Relaxed structures from a DFT study of these cases:
- RuO4 adsorbed on a full inhibitor layer of butylamine (bound by BuNH2 → C4H11N*; 1.7 per nm²) on amorphous Si3N4 with 4.3 NH2 and 4.3 NH per nm²
- the reaction [C4H10N]H* + RuO4 → [C4H10N]ORuO2(OH)* at a full inhibitor layer of butylamine (bound by BuNH2 → C4H11N*; 1.7 per nm²) on amorphous Si3N4 with 4.3 NH2 and 4.3 NH per nm²
- the reaction RuO4 → RuO4* (in which the surface's Si-N bond parts) at a full inhibitor layer of butylamine (bound by BuNH2 → C4H11N*; 1.7 per nm²) on amorphous Si3N4 with 4.3 NH2 and 4.3 NH per nm²
- RuO4 adsorbed on a full inhibitor layer of butylamine (bound by BuNH2 → C4H11N*; 1.7 per nm²), less one molecule per cell, on amorphous Si3N4 with 4.3 NH2 and 4.3 NH per nm²
- the reaction [C4H10N]H* + RuO4 → [C4H10N]ORuO2(OH)* at a full inhibitor layer of butylamine (bound by BuNH2 → C4H11N*; 1.7 per nm²), less one molecule per cell, on amorphous Si3N4 with 4.3 NH2 and 4.3 NH per nm²
- the reaction RuO4 → RuO4* (in which the surface's Si-N bond parts) at a full inhibitor layer of butylamine (bound by BuNH2 → C4H11N*; 1.7 per nm²), less one molecule per cell, on amorphous Si3N4 with 4.3 NH2 and 4.3 NH per nm²

They can include metastable forms and reference structures, such as a clean host or a free molecule. Learned potentials proposed many of the starting structures, and made any amorphous part.

A slab (C4H39N47O4RuSi31), relaxed in r2SCAN+rVV10 with the first 39 atoms held:
126
Lattice="10.7284 0 0 0.5929 10.8538 0 0 0 25" pbc="T T F"
H 2.188 4.547 6
H 5.754 2.33 6.18
H 10.494 4.261 6.169
H 3.997 7.335 6.398
H 6.981 8.052 6.418
H 3.483 2.948 6.589
H 6.258 10.457 6.727
H 5.228 4.859 6.786
Si 1.007 4.577 6.898
H 1.956 8.568 7.009
H 10.335 1.802 7.179
N 3.734 6.919 7.282
Si 5.192 1.868 7.478
N 3.711 2.662 7.536
N 8.811 6.255 7.483
H 2.967 10.382 7.474
N 5.474 0.144 7.553
H 8.732 0.884 7.606
H 11.187 8.916 7.608
N 0.959 6.191 7.706
Si 7.428 7.49 7.714
N 8.138 0.096 7.828
Si 4.791 5.75 7.882
Si 2.231 7.385 7.867
N 10.335 8.554 8.019
N 1.193 3.546 8.275
Si 10.277 6.88 8.401
N 3.258 10.443 8.433
Si 10.619 2.415 8.501
N 6.178 6.616 8.522
Si 6.697 0.455 8.707
N 6.376 2.136 8.839
Si 2.889 3.427 8.774
Si 9.291 9.658 8.783
Si 8.696 4.95 8.914
N 7.897 8.588 8.904
N 9.094 3.269 8.985
N 3.942 4.813 9.137
N 2.371 7.853 9.543
Si 2.204 0.778 9.61
N 0.484 1.085 9.583
Si 3.503 9.241 9.619
Si 7.538 2.996 9.787
N 9.81 5.959 9.779
N 7.291 4.713 9.934
N 3.057 2.231 10.009
N 5.028 8.662 10.025
Si 6.714 8.97 10.107
Si 6.47 6.218 10.233
N 7.021 10.668 10.293
N 9.587 10.436 10.402
Si 3.966 5.037 10.842
N 3.29 10.513 10.809
Si 10.524 0.105 10.959
Si 1.955 7.034 11.128
N 8.098 2.138 11.199
N 7.051 7.644 11.188
Si 7.729 0.401 11.27
N 2.344 5.299 11.315
N 5.055 6.238 11.25
Si 10.021 5.681 11.437
Si 3.655 2.374 11.644
N 4.663 3.694 11.602
Si 4.749 7.901 11.617
N 10.557 4.035 11.724
N 0.38 6.949 11.84
N 0.865 9.534 11.77
N 3.065 7.953 12.141
Si 9.538 2.667 12.157
N 10.545 1.25 12.307
Si 4.188 10.567 12.262
N 4.544 1.107 12.393
H 5.287 3.861 12.378
Si 1.442 4.197 12.372
N 8.646 5.842 12.426
N 2.218 2.64 12.598
Si 7.91 7.369 12.697
Si 10.566 8.411 12.678
N 5.175 9.216 12.686
H 6.16 9.453 12.692
N 7.261 0.236 12.934
Si 2.093 9.213 12.933
H 8.349 5.043 12.967
N 8.977 8.587 13.032
Si 1.309 1.312 13.237
H 8.207 10.166 13.302
N 2.86 10.706 13.376
Si 5.883 1.082 13.465
N 8.971 3.1 13.751
N 1.269 4.739 14.014
H 6.007 6.606 13.958
N 6.799 7.231 14.035
N 0.957 8.608 14.037
H 7.003 3.099 14.076
H 0.959 5.698 14.117
N 6.129 2.591 14.165
H 9.589 3.747 14.229
H 8.75 2.315 14.352
H 5.361 3.105 14.573
H 2.089 4.58 14.588
H 6.094 9.865 14.714
H 1.101 7.943 14.779
N 0.917 1.659 14.95
H 7.276 7.052 14.909
H 4.811 10.846 14.874
N 5.844 10.845 14.892
H 0.364 2.51 15.028
H 0.347 0.892 15.306
O 3.329 2.873 15.486
C 5.666 0.407 16.266
H 6.755 0.377 16.307
O 2.797 0.091 16.369
H 5.36 1.442 16.388
Ru 2.419 1.933 16.576
H 4.077 9.132 16.64
C 4.152 10.07 17.212
H 6.182 9.446 17.431
C 5.651 10.401 17.362
O 1.049 2.264 17.505
O 3.681 2.063 18.038
H 5.222 0.082 18.298
H 3.689 2.964 18.383
H 2.441 9.553 18.411
C 3.473 9.874 18.552
H 3.998 9.112 19.133
H 3.486 10.81 19.111

A slab (C4H39N47O4RuSi31), relaxed in r2SCAN+rVV10 with the first 39 atoms held:
126
Lattice="10.7284 0 0 0.5929 10.8538 0 0 0 25" pbc="T T F"
H 2.188 4.547 6
H 5.754 2.33 6.18
H 10.494 4.261 6.169
H 3.997 7.335 6.398
H 6.981 8.052 6.418
H 3.483 2.948 6.589
H 6.258 10.457 6.727
H 5.228 4.859 6.786
Si 1.007 4.577 6.898
H 1.956 8.568 7.009
H 10.335 1.802 7.179
N 3.734 6.919 7.282
Si 5.192 1.868 7.478
N 3.711 2.662 7.536
N 8.811 6.255 7.483
H 2.967 10.382 7.474
N 5.474 0.144 7.553
H 8.732 0.884 7.606
H 11.187 8.916 7.608
N 0.959 6.191 7.706
Si 7.428 7.49 7.714
N 8.138 0.096 7.828
Si 4.791 5.75 7.882
Si 2.231 7.385 7.867
N 10.335 8.554 8.019
N 1.193 3.546 8.275
Si 10.277 6.88 8.401
N 3.258 10.443 8.433
Si 10.619 2.415 8.501
N 6.178 6.616 8.522
Si 6.697 0.455 8.707
N 6.376 2.136 8.839
Si 2.889 3.427 8.774
Si 9.291 9.658 8.783
Si 8.696 4.95 8.914
N 7.897 8.588 8.904
N 9.094 3.269 8.985
N 3.942 4.813 9.137
N 2.371 7.853 9.543
Si 2.204 0.778 9.61
N 0.484 1.085 9.583
Si 3.503 9.241 9.619
Si 7.538 2.996 9.787
N 9.81 5.959 9.779
N 7.29 4.713 9.933
N 3.057 2.231 10.009
N 5.028 8.662 10.025
Si 6.714 8.97 10.107
Si 6.47 6.218 10.233
N 7.022 10.668 10.293
N 9.587 10.436 10.402
Si 3.966 5.037 10.842
N 3.289 10.513 10.809
Si 10.524 0.105 10.959
Si 1.955 7.034 11.129
N 8.098 2.138 11.199
N 7.052 7.644 11.187
Si 7.729 0.402 11.269
N 2.345 5.299 11.316
N 5.056 6.238 11.25
Si 10.021 5.681 11.437
Si 3.655 2.374 11.644
N 4.664 3.694 11.601
Si 4.749 7.901 11.618
N 10.557 4.034 11.724
N 0.38 6.949 11.84
N 0.864 9.533 11.771
N 3.065 7.953 12.141
Si 9.538 2.666 12.157
N 10.546 1.25 12.308
Si 4.187 10.567 12.262
N 4.544 1.107 12.393
H 5.289 3.86 12.376
Si 1.443 4.197 12.373
N 8.645 5.84 12.424
N 2.22 2.641 12.6
Si 7.91 7.368 12.697
Si 10.565 8.41 12.679
N 5.175 9.217 12.686
H 6.161 9.453 12.69
N 7.261 0.238 12.935
Si 2.092 9.213 12.934
H 8.355 5.044 12.973
N 8.977 8.586 13.033
Si 1.31 1.313 13.239
H 8.206 10.17 13.304
N 2.86 10.707 13.376
Si 5.883 1.083 13.464
N 8.968 3.1 13.75
N 1.265 4.738 14.015
H 6.01 6.597 13.958
N 6.798 7.228 14.034
N 0.956 8.607 14.037
H 7 3.102 14.076
H 0.948 5.695 14.115
N 6.127 2.592 14.166
H 9.589 3.743 14.231
H 8.746 2.315 14.349
H 5.357 3.107 14.571
H 2.087 4.588 14.59
H 6.094 9.866 14.71
H 1.101 7.943 14.78
N 0.919 1.675 14.948
H 7.275 7.057 14.91
H 4.813 10.847 14.875
N 5.846 10.846 14.889
H 0.405 2.552 15.013
H 0.311 0.938 15.305
O 3.319 2.883 15.526
C 5.668 0.403 16.265
H 6.758 0.377 16.305
O 2.804 0.076 16.356
H 5.359 1.436 16.392
Ru 2.413 1.912 16.591
H 4.1 9.118 16.598
C 4.161 10.045 17.188
H 6.193 9.437 17.422
C 5.655 10.388 17.354
O 1.036 2.224 17.517
O 3.666 2.02 18.063
H 5.214 0.065 18.295
H 3.664 2.914 18.425
H 2.447 9.489 18.364
C 3.475 9.817 18.52
H 4.003 9.048 19.088
H 3.474 10.741 19.098

A slab (C4H39N47Si31), relaxed in r2SCAN+rVV10 with the first 39 atoms held:
121
Lattice="10.7284 0 0 0.5929 10.8538 0 0 0 25" pbc="T T F"
H 2.188 4.547 6
H 5.754 2.33 6.18
H 10.494 4.261 6.169
H 3.997 7.335 6.398
H 6.981 8.052 6.418
H 3.483 2.948 6.589
H 6.258 10.457 6.727
H 5.228 4.859 6.786
Si 1.007 4.577 6.898
H 1.956 8.568 7.009
H 10.335 1.802 7.179
N 3.734 6.919 7.282
Si 5.192 1.868 7.478
N 3.711 2.662 7.536
N 8.811 6.255 7.483
H 2.967 10.382 7.474
N 5.474 0.144 7.553
H 8.732 0.884 7.606
H 11.187 8.916 7.608
N 0.959 6.191 7.706
Si 7.428 7.49 7.714
N 8.138 0.096 7.828
Si 4.791 5.75 7.882
Si 2.231 7.385 7.867
N 10.335 8.554 8.019
N 1.193 3.546 8.275
Si 10.277 6.88 8.401
N 3.258 10.443 8.433
Si 10.619 2.415 8.501
N 6.178 6.616 8.522
Si 6.697 0.455 8.707
N 6.376 2.136 8.839
Si 2.889 3.427 8.774
Si 9.291 9.658 8.783
Si 8.696 4.95 8.914
N 7.897 8.588 8.904
N 9.094 3.269 8.985
N 3.942 4.813 9.137
N 2.371 7.853 9.543
Si 2.2 0.78 9.611
N 0.482 1.083 9.578
Si 3.5 9.245 9.624
Si 7.539 2.995 9.784
N 9.811 5.955 9.777
N 7.286 4.711 9.928
N 3.055 2.232 10.012
N 5.026 8.667 10.042
Si 6.716 8.967 10.108
Si 6.472 6.219 10.231
N 7.022 10.666 10.292
N 9.592 10.432 10.399
Si 3.964 5.04 10.841
N 3.278 10.516 10.817
Si 10.529 0.106 10.968
Si 1.947 7.033 11.128
N 8.095 2.139 11.197
N 7.067 7.638 11.181
Si 7.737 0.403 11.257
N 2.343 5.298 11.311
N 5.057 6.24 11.252
Si 10.02 5.67 11.433
N 4.651 3.696 11.61
Si 4.731 7.898 11.625
Si 3.642 2.374 11.654
N 10.56 4.03 11.729
N 11.098 6.944 11.839
N 0.847 9.524 11.783
N 3.053 7.949 12.149
Si 9.544 2.654 12.159
N 10.552 1.247 12.302
H 5.377 3.848 12.29
Si 4.16 10.572 12.281
N 4.534 1.107 12.411
Si 1.445 4.192 12.371
N 8.634 5.816 12.408
N 2.22 2.645 12.615
H 6.153 9.458 12.646
Si 7.901 7.34 12.696
Si 10.55 8.398 12.688
N 5.168 9.216 12.697
N 7.275 0.217 12.917
Si 2.074 9.209 12.946
H 8.402 5.041 13.014
N 8.96 8.559 13.069
Si 1.29 1.328 13.312
H 8.214 10.131 13.263
Si 5.902 1.064 13.443
N 2.843 10.69 13.401
N 8.967 3.074 13.759
H 6.016 6.48 13.896
N 1.272 4.787 14.003
H 0.942 5.745 14.05
N 6.766 7.151 14.006
N 0.943 8.582 14.046
H 7.049 3.034 14.103
N 6.158 2.547 14.215
H 9.644 3.67 14.229
H 8.848 2.241 14.328
H 5.38 3.167 14.379
H 5.509 9.947 14.438
H 2.118 4.714 14.557
H 1.093 7.903 14.773
H 7.218 7 14.898
N 5.899 10.819 14.853
N 1.005 1.737 14.952
H 0.727 2.69 15.148
H 4.516 0.431 15.303
H 7.672 9.836 15.353
H 0.491 1.073 15.513
C 6.934 10.457 15.865
H 6.825 0.529 16.179
H 5.913 8.76 16.67
C 6.319 9.709 17.036
H 4.354 10.62 17.154
H 5.358 1.675 17.516
H 7.133 9.458 17.725
C 5.236 10.483 17.79
C 5.113 0.979 18.322
H 4.892 9.861 18.622
H 6.008 0.866 18.939
H 4.342 1.449 18.933
